Relaxed crystal structures

Sc2RuCd (P4/mmm), relaxed in r2SCAN:
{"group": "P4/mmm", "cell": {"a": 3.268, "c": 7.178}, "sites": [["Sc", "2g", 0, 0, 0.2114], ["Ru", "1c", 0.5, 0.5, 0], ["Cd", "1d", 0.5, 0.5, 0.5]]}

LuScPt2 (Fm-3m), relaxed in r2SCAN:
{"group": "Fm-3m", "cell": {"a": 6.695}, "sites": [["Sc", "4a", 0, 0, 0], ["Lu", "4b", 0.5, 0.5, 0.5], ["Pt", "8c", 0.25, 0.25, 0.25]]}

LuSc2Pt4In (R-3m), relaxed in r2SCAN:
{"group": "R-3m", "cell": {"a": 4.676, "c": 23.052}, "sites": [["In", "3a", 0, 0, 0], ["Lu", "3b", 0, 0, 0.5], ["Sc", "6c", 0, 0, 0.254], ["Pt", "6c", 0, 0, 0.1266], ["Pt", "6c", 0, 0, 0.3781]]}

Sc3Pt4In (R-3m), relaxed in r2SCAN:
{"group": "R-3m", "cell": {"a": 4.626, "c": 22.895}, "sites": [["In", "3a", 0, 0, 0], ["Sc", "3b", 0, 0, 0.5], ["Sc", "6c", 0, 0, 0.2532], ["Pt", "6c", 0, 0, 0.13], ["Pt", "6c", 0, 0, 0.3817]]}

Sc2Pt3In (P-3m1), relaxed in r2SCAN:
{"group": "P-3m1", "cell": {"a": 4.635, "c": 5.695}, "sites": [["In", "1a", 0, 0, 0], ["Pt", "1b", 0, 0, 0.5], ["Sc", "2d", "1/3", "2/3", 0.3143], ["Pt", "2d", "1/3", "2/3", 0.7925]]}

Sc2Pt3Ga (P-3m1), relaxed in r2SCAN:
{"group": "P-3m1", "cell": {"a": 4.583, "c": 5.518}, "sites": [["Ga", "1a", 0, 0, 0], ["Pt", "1b", 0, 0, 0.5], ["Sc", "2d", "1/3", "2/3", 0.3078], ["Pt", "2d", "1/3", "2/3", 0.8038]]}

LuSc2Pt4In (R3m), relaxed in r2SCAN:
{"group": "R3m", "cell": {"a": 4.668, "c": 23.197}, "sites": [["In", "3a", 0, 0, 0], ["Lu", "3a", 0, 0, 0.2513], ["Sc", "3a", 0, 0, 0.4979], ["Sc", "3a", 0, 0, 0.7449], ["Pt", "3a", 0, 0, 0.1264], ["Pt", "3a", 0, 0, 0.3817], ["Pt", "3a", 0, 0, 0.6202], ["Pt", "3a", 0, 0, 0.8637]]}

LuSc2Pt4In (P4/mmm), relaxed in r2SCAN:
{"group": "P4/mmm", "cell": {"a": 4.645, "c": 6.744}, "sites": [["In", "1a", 0, 0, 0], ["Lu", "1c", 0.5, 0.5, 0], ["Sc", "1b", 0, 0, 0.5], ["Sc", "1d", 0.5, 0.5, 0.5], ["Pt", "4i", 0, 0.5, 0.2673]]}

ScPt2In (R-3m), relaxed in r2SCAN:
{"group": "R-3m", "cell": {"a": 4.608, "c": 23.176}, "sites": [["Sc", "6c", 0, 0, 0.1227], ["Pt", "3a", 0, 0, 0], ["Pt", "3b", 0, 0, 0.5], ["Pt", "6c", 0, 0, 0.2406], ["In", "6c", 0, 0, 0.3755]]}

ScMgPtAu (F-43m), relaxed in r2SCAN:
{"group": "F-43m", "cell": {"a": 6.542}, "sites": [["Sc", "4a", 0, 0, 0], ["Mg", "4b", 0.5, 0.5, 0.5], ["Pt", "4c", 0.25, 0.25, 0.25], ["Au", "4d", 0.75, 0.75, 0.75]]}
